Relaxed structures: amorphous SiO2/HfO2 with an oxide layer of 75% Bi and 25% Th

Each slab has the added oxide between SiO2 below and HfO2 above. Learned potentials melted, quenched and relaxed it. DFT then relaxed only its middle, for up to 12 steps.

A slab (Bi6Hf24O109Si24Th2), relaxed in r2SCAN:
165
Lattice="10.5 0 0 0 10.5 0 0 0 30" pbc="T T F"
O 4.412 6.795 5.39
O 7.144 5.593 5.491
O 6.762 8.245 5.529
O 9.366 8.758 5.538
O 7.743 0.365 5.724
O 1.712 7.989 5.72
O 1.966 5.513 5.926
Si 6.051 6.814 5.905
O 9.973 4.476 5.973
Si 2.872 6.86 6.111
Si 7.913 9.271 6.119
O 7.751 3.126 6.269
Si 8.308 4.665 6.295
O 5.55 1.588 6.4
Si 0.274 8.526 6.358
Si 7.18 1.645 6.599
Si 0.908 4.649 6.832
O 0.64 10.018 6.849
O 3.124 0.401 6.95
O 1.903 3.441 7.355
Si 4.538 0.977 7.518
O 5.881 6.712 7.517
O 10.245 7.582 7.558
O 8.402 5.485 7.692
O 3.268 7.054 7.688
Si 1.796 0.036 7.82
O 7.734 9.245 7.767
O 4.245 4.676 7.893
O 7.498 1.3 8.177
O 0.429 5.288 8.264
Si 4.544 6.226 8.275
Si 9.655 6.299 8.343
Si 3.195 3.532 8.367
O 5.365 10.351 8.368
O 4.045 2.17 8.476
O 1.057 1.199 8.715
Si 6.973 10.341 8.726
O 2.264 9.379 8.866
O 2.654 4.266 9.734
O 9.053 6.56 9.811
O 4.624 6.218 9.907
O 7.327 9.888 10.22
Si 1.382 1.321 10.405
O 0.592 7.855 10.378
Si 1.687 9.018 10.352
Si 3.673 5.056 10.711
O 2.856 1.693 10.886
Bi 6.938 3.754 10.944
O 0.992 10.331 10.962
O 6.232 1.539 11.061
Si 9.885 7.073 11.136
O 0.315 2.279 11.156
O 4.682 3.927 11.236
O 2.914 8.54 11.278
Si 7.225 0.383 11.577
O 2.916 5.924 11.825
O 8.701 0.919 11.934
O 10.481 5.834 11.944
Th 6.543 7.749 11.895
O 8.849 3.588 12.047
O 7.098 5.658 11.982
O 8.869 7.98 12.006
Si 9.652 2.202 12.269
Bi 4.384 2.129 12.498
Si 3.097 7.449 12.472
O 6.652 9.863 12.663
O 4.596 7.683 12.931
O 6.422 3.293 13.037
O 1.924 7.447 13.607
Bi 1.038 5.435 13.692
O 3.495 3.635 13.759
O 10.014 2.209 13.859
Th 7.968 4.676 13.989
O 6.965 7.18 14.2
O 9.741 5.98 14.63
Bi 9.018 8.544 14.583
O 4.646 5.801 14.865
Si 3.972 4.314 15.123
O 0.149 10.123 15.225
O 7.968 10.404 15.191
Si 5.935 6.658 15.395
Hf 9.287 1.26 15.572
O 8.06 3.007 15.831
Bi 1.897 9.202 15.892
O 3.269 0.517 15.995
O 6.883 5.466 16.008
O 4.96 3.475 16.125
O 2.684 4.466 16.08
O 5.521 7.853 16.384
O 8.675 8.052 16.673
Hf 6.702 3.723 17.132
Bi 6.427 9.597 17.116
O 9.553 1.18 17.519
Si 3.28 0.507 17.598
O 0.815 8.025 17.569
Si 9.764 7.6 17.787
O 1.85 10.229 17.913
Hf 3.28 4.044 17.959
O 4.422 9.934 18.113
O 6.398 2.046 18.239
O 4.94 5.062 18.309
O 9.708 6.082 18.288
O 3.463 1.925 18.398
O 1.989 5.407 18.441
O 7.456 4.812 18.698
O 9.496 8.673 19.054
O 6.505 8.818 19.128
Hf 9.803 1.435 19.43
O 1.085 2.235 19.416
Hf 1.251 8.976 19.589
O 2.86 7.771 19.812
O 8.626 3.001 19.904
Hf 9.17 5.154 19.92
Hf 6.043 5.556 19.891
Hf 6.786 1.921 20.126
Hf 4.471 9.076 20.053
O 8.107 0.353 20.166
O 3.132 3.886 20.186
Hf 2.03 5.699 20.31
O 2.829 10.357 20.269
Hf 2.678 1.903 20.396
O 7.861 6.718 20.396
Hf 8.062 8.788 20.39
O 0.25 0.003 20.615
O 0.397 4.378 20.604
O 0.509 7.174 20.64
O 5.456 0.372 20.686
O 5.875 3.718 20.695
O 5.279 7.263 20.7
O 4.07 1.997 22.277
O 9.324 1.996 22.253
O 4.069 5.497 22.275
O 9.323 5.495 22.252
O 4.069 8.996 22.276
O 9.322 8.995 22.253
O 1.352 1.989 22.462
O 6.597 1.999 22.46
O 1.351 5.491 22.459
O 6.596 5.496 22.461
O 1.352 8.992 22.462
O 6.594 8.997 22.463
Hf 0.237 0.241 22.74
Hf 0.237 3.74 22.738
Hf 0.237 7.242 22.738
Hf 5.482 0.247 22.758
Hf 5.482 3.746 22.758
Hf 5.482 7.245 22.758
Hf 8.074 1.996 23.84
Hf 8.074 5.494 23.84
Hf 8.073 8.995 23.84
Hf 2.817 1.99 23.86
Hf 2.816 5.491 23.857
Hf 2.817 8.99 23.859
O 4.112 0.244 24.232
O 9.365 0.245 24.208
O 4.113 3.744 24.234
O 9.368 3.742 24.208
O 4.113 7.242 24.233
O 9.366 7.246 24.207
O 1.669 0.24 24.28
O 6.926 0.248 24.275
O 1.669 3.741 24.275
O 6.928 3.747 24.276
O 1.669 7.24 24.276
O 6.927 7.245 24.274

A slab (Bi6Hf24O109Si24Th2), relaxed in r2SCAN:
165
Lattice="10.5 0 0 0 10.5 0 0 0 30" pbc="T T F"
O 4.008 6.889 5.439
O 0.987 2.714 5.577
O 1.86 5.415 5.565
O 1.375 8.033 5.623
O 0.278 0.039 5.77
O 5.607 4.732 5.809
O 6.736 7.254 5.824
Si 2.464 6.873 6.036
O 9.162 8.438 5.977
Si 5.41 6.345 6.133
O 5.872 1.86 6.16
Si 0.933 4.253 6.199
O 9.908 4.815 6.304
Si 0.179 8.973 6.276
Si 1.073 1.298 6.429
O 6.916 9.828 6.423
O 2.594 0.757 6.65
Si 6.163 3.413 6.627
O 7.766 3.491 6.645
Si 7.649 8.38 6.615
Si 6.219 0.589 7.157
Si 8.824 4.387 7.445
O 1.383 4.031 7.728
O 5.21 6.527 7.732
O 2.664 7.051 7.656
O 4.829 0.07 7.853
O 0.377 8.959 7.875
O 0.527 1.597 7.959
Si 3.307 0.58 8.105
O 5.564 3.476 8.127
O 8.032 5.595 8.125
O 7.77 8.082 8.225
O 7.292 1.156 8.269
Si 3.836 6.4 8.583
O 3.392 2.081 8.727
Si 0.557 3.048 8.707
O 9.531 3.603 8.685
O 3.46 4.846 8.706
Si 4.21 3.451 8.991
O 2.446 10.055 9.067
Si 7.909 6.82 9.227
Si 0.96 9.463 9.283
Si 7.084 1.034 9.876
O 0.259 0.208 10.011
O 4.052 7.077 10.024
O 0.989 2.748 10.236
O 6.624 6.635 10.197
O 9.141 7.052 10.262
O 5.601 0.719 10.432
O 0.903 8.284 10.371
O 8.143 10.436 10.432
O 7.583 2.464 10.505
O 4.513 3.434 10.582
Si 0.931 1.307 11.044
Si 5.305 6.953 11.089
Si 10.162 7.781 11.32
O 2.33 0.93 11.698
Si 8.962 0.103 11.819
Bi 4.259 10.327 11.831
Si 4.848 3.997 12.023
O 5.081 5.588 12.007
O 10.171 1.172 12.091
Si 7.656 2.575 12.102
O 5.287 8.203 12.068
O 9.446 9.079 12.13
O 0.285 6.83 12.425
O 8.735 3.666 12.55
O 6.199 3.185 12.575
O 7.843 1.044 12.739
O 3.831 3.593 13.226
O 0.667 3.204 13.454
Si 9.705 3.791 13.835
O 4.549 0.718 13.943
O 9.954 5.306 14.41
Bi 0.801 7.006 14.529
Hf 2.181 3.69 14.599
O 2.46 5.652 14.597
Bi 5.329 2.527 14.76
Bi 4.868 6.855 14.866
O 8.824 3.28 15.151
O 3.46 8.393 15.249
O 3.365 2.429 15.801
O 6.362 0.877 15.922
O 6.203 8.48 15.88
O 8.773 9.097 15.878
O 8.116 6.464 15.977
Bi 8.464 0.659 16.121
O 0.806 3.482 16.067
Th 4.206 10.195 16.097
Si 7.708 7.965 16.346
Hf 9.352 4.871 16.444
O 5.304 5.89 16.628
O 0.424 6.149 16.655
O 2.423 0.203 17.55
Th 1.425 2.486 17.907
O 7.746 4.47 17.932
O 7.632 7.919 18.034
O 7.821 0.445 18.19
O 5.03 0.344 18.292
O 10.432 0.642 18.268
O 10.251 4.314 18.313
O 2.409 4.507 18.303
O 2.377 7.773 18.34
Bi 6.394 2.55 18.426
Hf 6.189 5.985 18.419
O 5.166 7.867 18.537
O 10.352 7.906 18.508
O 5.12 4.271 18.619
Hf 1.148 6.111 18.581
Hf 1.193 9.453 18.705
Hf 6.456 9.452 18.884
O 2.776 2.38 19.745
Hf 9.192 0.807 19.899
O 7.943 2.54 19.891
Hf 3.655 4.349 19.949
Hf 9.004 4.307 19.878
O 7.844 6.066 19.914
Hf 9.014 7.73 19.948
Hf 3.896 0.727 19.98
Hf 3.727 7.737 19.956
O 2.647 9.598 20.116
O 2.576 6.071 20.232
O 7.914 9.454 20.236
O 10.405 2.48 20.342
O 10.39 6.003 20.326
O 5.105 6.05 20.332
O 5.256 2.301 20.367
O 10.473 9.613 20.4
O 5.2 9.528 20.475
O 4.035 0.75 22.048
O 9.286 0.754 22.037
O 4.035 4.249 22.048
O 9.289 4.255 22.034
O 4.031 7.757 22.049
O 9.285 7.764 22.034
O 1.317 0.755 22.239
O 6.563 0.752 22.242
O 1.318 4.252 22.236
O 6.563 4.255 22.234
O 1.315 7.756 22.241
O 6.561 7.755 22.235
Hf 0.203 2.502 22.519
Hf 5.45 2.502 22.528
Hf 0.204 6.004 22.517
Hf 5.449 6.004 22.529
Hf 0.201 9.506 22.522
Hf 5.447 9.503 22.531
Hf 2.787 0.751 23.634
Hf 8.041 0.752 23.624
Hf 2.786 4.249 23.632
Hf 8.04 4.255 23.619
Hf 2.785 7.753 23.635
Hf 8.038 7.755 23.62
O 4.083 2.499 24.004
O 6.894 2.507 24.05
O 9.334 2.505 23.99
O 1.642 6.001 24.05
O 4.084 6.002 24.004
O 6.895 6.005 24.048
O 9.336 6.007 23.987
O 4.083 9.502 24.01
O 9.335 9.506 23.997
O 1.639 2.504 24.055
O 1.639 9.504 24.055
O 6.893 9.501 24.053

A slab (Bi6Hf24O109Si24Th2), relaxed in r2SCAN:
165
Lattice="10.5 0 0 0 10.5 0 0 0 30" pbc="T T F"
O 7.545 0.778 5.35
O 10.329 0.141 5.466
O 1.851 8.677 5.578
O 4.796 1.503 5.694
O 2.276 0.732 5.844
O 2.401 5.958 5.796
O 6.737 3.185 5.862
Si 8.825 0.057 6.078
Si 6.364 1.635 6.107
O 4.416 7.71 6.079
O 8.548 8.969 6.073
Si 2.773 7.508 6.231
Si 1.202 10.078 6.171
O 6.147 5.694 6.274
O 2.776 3.269 6.354
Si 3.366 1.736 6.461
O 0.393 4.509 6.81
Si 2.027 4.667 6.764
Si 6.69 4.343 6.974
O 9.346 6.672 7.014
Si 5.548 6.995 7.035
Si 8.456 7.984 7.339
O 8.212 4.478 7.517
O 6.854 7.806 7.547
O 8.913 0.657 7.61
Si 9.656 5.201 7.625
O 6.475 1.238 7.689
O 2.497 7.604 7.831
O 0.888 9.844 7.762
O 3.584 1.217 7.976
O 5.593 3.934 8.117
O 2.55 5.073 8.252
O 4.798 6.534 8.396
O 9.142 8.653 8.644
Si 7.773 1.135 8.673
Si 3.217 6.475 8.742
Si 0.05 9.358 9.064
O 10.115 5.268 9.173
O 8.335 2.49 9.29
O 4.8 9.766 9.283
Si 4.208 0.783 9.387
Si 5.449 3.491 9.749
O 7.482 0.031 9.806
O 5.314 1.89 9.81
O 10.208 0.23 9.916
O 0.72 8.362 10.147
Bi 6.359 8.933 10.31
O 4.114 4.155 10.367
O 3.09 6.49 10.362
O 3.156 0.8 10.598
Si 8.189 2.944 10.848
O 6.737 3.735 10.76
Si 10.359 5.106 10.759
O 1.38 4.605 10.916
Si 2.94 5.019 11.126
O 9.303 4.01 11.3
Si 9.549 0.284 11.414
O 10.035 6.513 11.53
Si 10.428 8.083 11.575
O 9.115 9.144 11.606
O 8.496 1.537 11.65
Si 3.336 1.085 12.194
O 0.187 0.496 12.517
O 2.577 2.467 12.516
O 4.9 1.252 12.676
O 3.177 4.988 12.719
O 0.835 8.46 12.845
O 2.686 10.3 12.924
Si 1.158 10.002 13.392
Si 2.819 3.631 13.662
Si 5.183 1.812 14.228
O 4.266 3.226 14.347
O 1.673 3.739 14.708
O 6.55 2.332 14.83
O 0.899 10.236 14.917
Bi 4.147 7.199 15.08
O 4.492 0.735 15.197
O 5.656 8.451 15.824
Bi 8.299 0.297 16.016
O 8.98 8.827 16.16
O 4.052 5.634 16.385
O 3.084 8.443 16.377
Bi 8.084 6.862 16.467
Bi 1.483 2.366 16.701
Hf 4.596 9.941 16.729
Th 5.225 3.622 16.787
Bi 0.878 9.154 16.86
O 9.845 5.997 17.023
O 6.478 0.338 17.188
O 2.705 0.478 17.19
O 6.655 5.222 17.158
O 10.021 0.563 17.253
O 3.114 3.429 17.351
O 8.042 7.199 18.648
Th 2.967 5.841 18.695
O 1.122 7.219 18.731
O 4.607 9.776 18.837
O 4.787 1.812 18.874
O 1.204 1.885 18.945
O 1.013 4.543 18.87
O 4.958 4.454 18.941
O 4.894 7.084 18.872
O 8.195 1.884 18.954
O 8.264 4.667 19.149
Hf 9.956 5.863 19.071
O 1.174 9.847 19.054
O 8.246 9.884 19.093
Hf 2.948 0.661 19.327
Hf 6.545 0.659 19.308
Hf 6.514 5.845 19.296
Hf 9.903 0.673 19.368
Hf 4.726 3.186 20.541
Hf 8.243 3.25 20.543
Hf 1.206 3.318 20.511
Hf 1.196 8.403 20.494
Hf 4.717 8.407 20.46
Hf 8.203 8.467 20.495
O 9.89 7.319 20.567
O 2.954 7.354 20.551
O 2.979 2.085 20.744
O 6.472 2.094 20.78
O 9.978 2.112 20.786
O 2.972 4.591 20.817
O 6.522 7.323 20.769
O 2.992 9.86 20.922
O 6.381 9.857 20.899
O 6.439 4.616 20.982
O 10.037 4.631 20.969
O 9.98 9.845 20.977
O 1.217 3.464 22.624
O 4.718 3.463 22.621
O 8.22 3.465 22.619
O 1.21 8.715 22.616
O 4.719 8.713 22.616
O 8.229 8.715 22.616
O 1.217 0.742 22.811
O 4.718 0.739 22.812
O 8.22 0.742 22.808
O 1.215 5.989 22.812
O 4.716 5.988 22.813
O 8.217 5.991 22.808
Hf 2.964 4.874 23.106
Hf 6.468 4.875 23.103
Hf 9.965 4.873 23.104
Hf 2.965 10.128 23.099
Hf 6.471 10.126 23.098
Hf 9.968 10.123 23.101
Hf 1.217 2.208 24.206
Hf 4.718 2.21 24.203
Hf 8.22 2.209 24.201
Hf 1.214 7.462 24.2
Hf 4.717 7.461 24.2
Hf 8.219 7.461 24.199
O 2.967 1.062 24.627
O 6.469 1.061 24.626
O 9.967 1.058 24.629
O 2.967 3.504 24.579
O 6.469 3.503 24.574
O 9.963 3.501 24.578
O 2.966 6.314 24.628
O 6.468 6.313 24.627
O 9.964 6.309 24.628
O 2.963 8.754 24.568
O 6.47 8.754 24.568
O 9.968 8.752 24.579

A slab (Bi6Hf24O109Si24Th2), relaxed in r2SCAN:
165
Lattice="10.5 0 0 0 10.5 0 0 0 30" pbc="T T F"
O 3.939 5.173 5.419
O 6.318 6.711 5.396
O 8.316 8.392 5.575
O 9.181 1.003 5.717
O 1.421 1.264 5.65
O 1.202 4.577 5.715
O 3.978 0.631 5.851
O 8.992 4.563 5.913
O 10.44 6.802 5.923
O 5.67 9.144 5.883
O 0.269 9.429 5.851
O 6.534 1.057 6.075
Si 5.37 5.598 6.088
Si 0.126 0.5 6.234
O 6.305 4.277 6.245
Si 6.825 8.054 6.158
Si 2.709 4.539 6.307
Si 9.786 8.22 6.281
Si 10.389 5.257 6.396
Si 5.329 0.082 6.526
Si 2.78 1.459 6.519
O 3.137 3.019 6.604
Si 7.97 1.132 6.798
Si 7.769 4.099 6.903
O 8.038 2.604 7.433
O 4.993 6.322 7.489
O 2.613 5.385 7.691
O 0.086 0.824 7.846
O 7.034 8.044 7.787
O 9.595 8.329 7.897
O 8.042 10.459 7.91
O 2.591 0.856 8.02
O 10.423 5.112 8.03
O 5.168 0.045 8.149
O 7.86 4.992 8.253
Si 3.793 6.082 8.532
Si 8.206 8.943 8.475
Si 1.27 0.757 8.947
Si 9.235 4.966 9.122
O 3.694 7.579 9.146
O 1.459 9.777 9.63
Si 5.34 0.479 9.745
O 4.069 5.046 9.737
O 1.033 1.937 9.986
O 8.203 8.878 10.036
O 6.559 1.623 10.123
O 8.82 3.537 10.058
O 5.551 9.423 10.249
O 9.561 6.083 10.255
Si 4.582 8.143 10.401
O 6.432 4.33 10.499
O 4.007 0.993 10.555
Si 7.357 3.016 10.707
Si 5.167 5.224 10.895
O 5.476 6.865 10.974
Si 1.877 9.096 11.035
O 1 7.753 11.185
O 3.395 8.602 11.385
O 9.62 0.073 11.478
Si 8.615 9.353 11.521
Si 10.22 6.834 11.563
Bi 0.34 1.857 11.917
Si 3.276 0.972 12.066
O 1.897 10.407 12.063
O 9.205 7.956 12.169
O 7.52 2.833 12.348
O 4.682 4.732 12.332
O 2.431 2.288 12.432
O 7.232 9.449 12.351
O 10.385 5.763 12.74
O 4.373 0.485 13.116
O 2.588 6.098 13.233
Bi 7.035 7.163 13.424
Si 4.028 5.493 13.613
Si 7.729 3.432 13.936
Th 6.453 0.311 13.971
O 5.024 6.748 14.029
O 9.317 3.243 14.272
O 7.213 4.945 14.263
O 8.656 0.488 14.416
Bi 1.04 5.566 14.507
O 6.785 2.442 14.857
O 3.952 4.587 14.929
O 6.824 8.599 14.96
O 1.185 7.445 15.393
Bi 3.019 8.461 15.446
Bi 9.761 1.64 15.645
O 5.735 0.118 16.178
Th 5.633 5.283 16.314
O 3.932 7.022 16.762
O 8.465 2.792 16.924
O 7.202 6.932 17.025
Hf 6.735 8.95 17.005
Hf 6.566 1.757 17.142
O 2.802 9.751 17.086
O 8.078 0.035 17.238
O 5.571 3.365 17.192
O 5.085 1.106 18.602
O 10.364 4.755 18.6
O 5.175 5.526 18.627
O 5.184 8.726 18.571
O 10.187 1.545 18.808
Hf 9.047 3.298 18.835
Bi 8.75 6.755 18.798
Hf 3.781 6.936 18.817
O 10.22 8.945 18.807
Hf 3.617 10.184 18.8
O 7.669 8.724 18.867
O 7.507 1.869 19.146
O 2.285 5.851 19.25
Hf 8.843 10.434 19.191
O 7.675 4.682 19.263
O 2.738 8.456 19.65
O 2.074 0.279 19.91
Hf 0.935 4.974 20.295
Hf 0.894 8.767 20.343
Hf 5.97 1.461 20.399
O 2.034 3.311 20.39
Hf 6.083 5.203 20.359
Hf 6.274 8.624 20.423
Hf 0.908 1.749 20.452
O 7.379 6.883 20.537
O 7.364 10.373 20.666
O 9.91 3.331 20.831
O 5.297 3.352 20.832
O 4.828 6.934 20.79
O 10.469 6.908 20.764
O 4.787 10.283 20.838
O 10.145 10.401 20.918
O 0.798 1.615 22.516
O 6.048 1.616 22.518
O 0.798 5.125 22.514
O 6.049 5.121 22.518
O 0.8 8.623 22.515
O 6.049 8.622 22.518
O 3.521 1.626 22.712
O 8.77 1.627 22.711
O 3.521 5.125 22.712
O 8.77 5.125 22.71
O 3.521 8.624 22.711
O 8.772 8.624 22.711
Hf 4.635 3.376 23.004
Hf 9.884 3.377 23.001
Hf 4.636 6.876 23.001
Hf 9.887 6.875 22.999
Hf 4.637 10.375 23.001
Hf 9.887 10.375 22.999
Hf 2.05 1.622 24.1
Hf 7.301 1.623 24.102
Hf 2.05 5.124 24.1
Hf 7.301 5.124 24.102
Hf 2.05 8.623 24.1
Hf 7.302 8.623 24.101
O 0.758 3.376 24.47
O 3.198 3.374 24.528
O 6.008 3.374 24.476
O 8.449 3.376 24.528
O 0.757 6.876 24.472
O 3.198 6.874 24.526
O 6.008 6.878 24.474
O 8.45 6.873 24.526
O 0.757 10.375 24.472
O 3.198 10.374 24.524
O 6.008 10.375 24.474
O 8.449 10.374 24.524

A slab (Bi6Hf24O109Si24Th2), relaxed in r2SCAN:
165
Lattice="10.5 0 0 0 10.5 0 0 0 30" pbc="T T F"
O 1.486 5.811 5.321
O 1.448 0.438 5.614
O 2.027 2.975 5.577
O 0.643 8.482 5.677
O 9.312 0.175 5.995
O 3.98 1.221 5.992
Si 1.259 4.335 6.034
O 10.128 4.132 6.074
O 6.756 0.891 6.157
Si 1.515 7.2 6.23
O 5.111 9.277 6.238
Si 0.287 9.986 6.237
Si 2.407 1.551 6.31
O 3.102 7.544 6.443
Si 5.26 0.381 6.563
Si 8.188 0.898 6.97
Si 4.492 8.036 7.122
O 8.543 2.497 7.296
Si 9.067 4.085 7.329
O 7.865 5.227 7.25
O 5.612 6.841 7.317
O 1.867 4.511 7.537
O 0.76 6.857 7.636
O 2.063 1.444 7.941
O 0.387 9.993 7.86
Si 6.961 6.324 8.116
O 5.217 0.581 8.163
O 8.077 10.421 8.315
Si 0.943 5.465 8.457
O 7.754 7.709 8.549
O 10.018 4.666 8.58
O 4.125 8.691 8.578
Si 0.948 0.635 8.861
Si 7.727 9.168 9.262
Si 4.861 9.972 9.271
O 10.419 1.788 9.382
O 6.923 5.506 9.576
O 1.73 5.886 9.796
O 6.261 9.442 9.885
O 1.441 10.293 10.111
O 8.485 3.329 10.337
O 8.796 9.218 10.444
Si 10.031 2.807 10.597
O 3.956 10.304 10.574
Si 7.432 4.548 10.828
O 0.704 3.901 10.881
Si 1.864 4.976 11.126
O 3.342 4.333 11.293
Si 2.508 10.013 11.268
O 5.976 4.008 11.427
O 10.232 7.43 11.722
O 2.225 8.501 11.925
Si 9.191 8.696 11.918
O 10.269 2.008 11.983
Si 4.665 4.546 12.237
O 8.173 5.028 12.171
O 2.298 0.513 12.501
O 1.68 5.89 12.453
Si 1.12 7.418 12.578
O 10.104 9.905 12.645
O 4.728 6.111 12.774
O 7.921 8.4 12.858
Si 9.846 0.952 13.136
O 8.325 1.383 13.516
O 4.533 3.601 13.556
Th 7.904 3.895 14.126
O 0.907 7.866 14.111
Bi 7.103 9.885 14.158
Bi 2.738 2.856 14.316
Si 5.307 6.553 14.255
Bi 2.043 9.928 14.352
O 0.387 0.95 14.461
O 5.709 8.158 14.506
O 3.709 1.022 14.612
O 6.519 5.561 14.562
O 9.798 4.669 14.954
O 4.187 6.646 15.484
O 8.718 9.615 15.598
O 8.836 2.308 15.847
O 6.044 2.562 15.964
Bi 10.116 7.747 16.138
O 5.996 10.117 16.327
Hf 9.814 0.716 16.415
Hf 4.654 1.126 16.423
O 3.273 2.822 16.401
Hf 5.006 8.336 16.536
O 7.767 4.51 16.63
O 0.7 9.596 16.553
O 3.453 9.779 16.647
Hf 9.915 3.815 16.726
O 0.653 2.119 16.952
Si 6.632 3.447 17.167
O 1.247 4.438 17.296
Bi 2.875 5.69 17.43
O 1.367 7.355 17.424
O 6.492 7.636 17.581
O 5.632 4.392 18.031
Hf 2.101 9.172 18.106
Hf 2.249 2.525 18.219
O 7.504 2.47 18.163
O 4.245 1.349 18.383
O 3.777 7.913 18.382
O 9.521 0.553 18.45
O 9.169 7.678 18.451
O 9.399 4.473 18.615
Th 7.526 5.905 18.67
O 1.796 0.599 18.816
Bi 7.653 9.611 18.834
O 3.145 4.168 19.003
Si 7.486 2.44 19.792
O 0.92 9.13 19.844
O 0.888 2.635 19.905
O 6.717 1.04 20.037
O 5.891 9.235 19.979
Hf 0.112 0.633 20.078
O 0.902 6.044 20.12
O 5.901 6.241 20.074
Hf 4.728 4.375 20.231
Hf 4.745 0.638 20.265
O 6.67 3.715 20.268
Hf 10.421 4.377 20.305
Hf 10.199 7.609 20.259
Hf 4.572 7.74 20.292
O 8.898 2.422 20.625
O 8.847 5.994 20.729
O 8.959 9.494 20.655
O 3.53 9.551 20.738
O 3.943 2.462 20.782
O 3.572 6.016 20.822
O 4.842 0.752 22.396
O 10.089 0.762 22.384
O 4.846 4.255 22.393
O 10.091 4.259 22.387
O 4.846 7.747 22.399
O 10.093 7.756 22.388
O 2.315 0.747 22.58
O 7.561 0.762 22.587
O 2.315 4.247 22.581
O 7.564 4.264 22.592
O 2.32 7.746 22.587
O 7.564 7.759 22.591
Hf 3.432 2.499 22.873
Hf 8.677 2.511 22.872
Hf 3.434 5.995 22.877
Hf 8.679 6.011 22.877
Hf 3.432 9.498 22.878
Hf 8.677 9.511 22.871
Hf 0.842 0.75 23.968
Hf 6.093 0.757 23.981
Hf 0.843 4.247 23.971
Hf 6.093 4.257 23.983
Hf 0.844 7.748 23.972
Hf 6.095 7.754 23.985
O 10.049 2.507 24.344
O 10.047 6.005 24.35
O 10.046 9.511 24.342
O 1.991 2.496 24.394
O 4.799 2.507 24.35
O 7.242 2.508 24.403
O 1.988 5.995 24.395
O 4.796 5.999 24.358
O 7.241 6.011 24.409
O 1.987 9.497 24.395
O 4.796 9.504 24.357
O 7.239 9.508 24.4
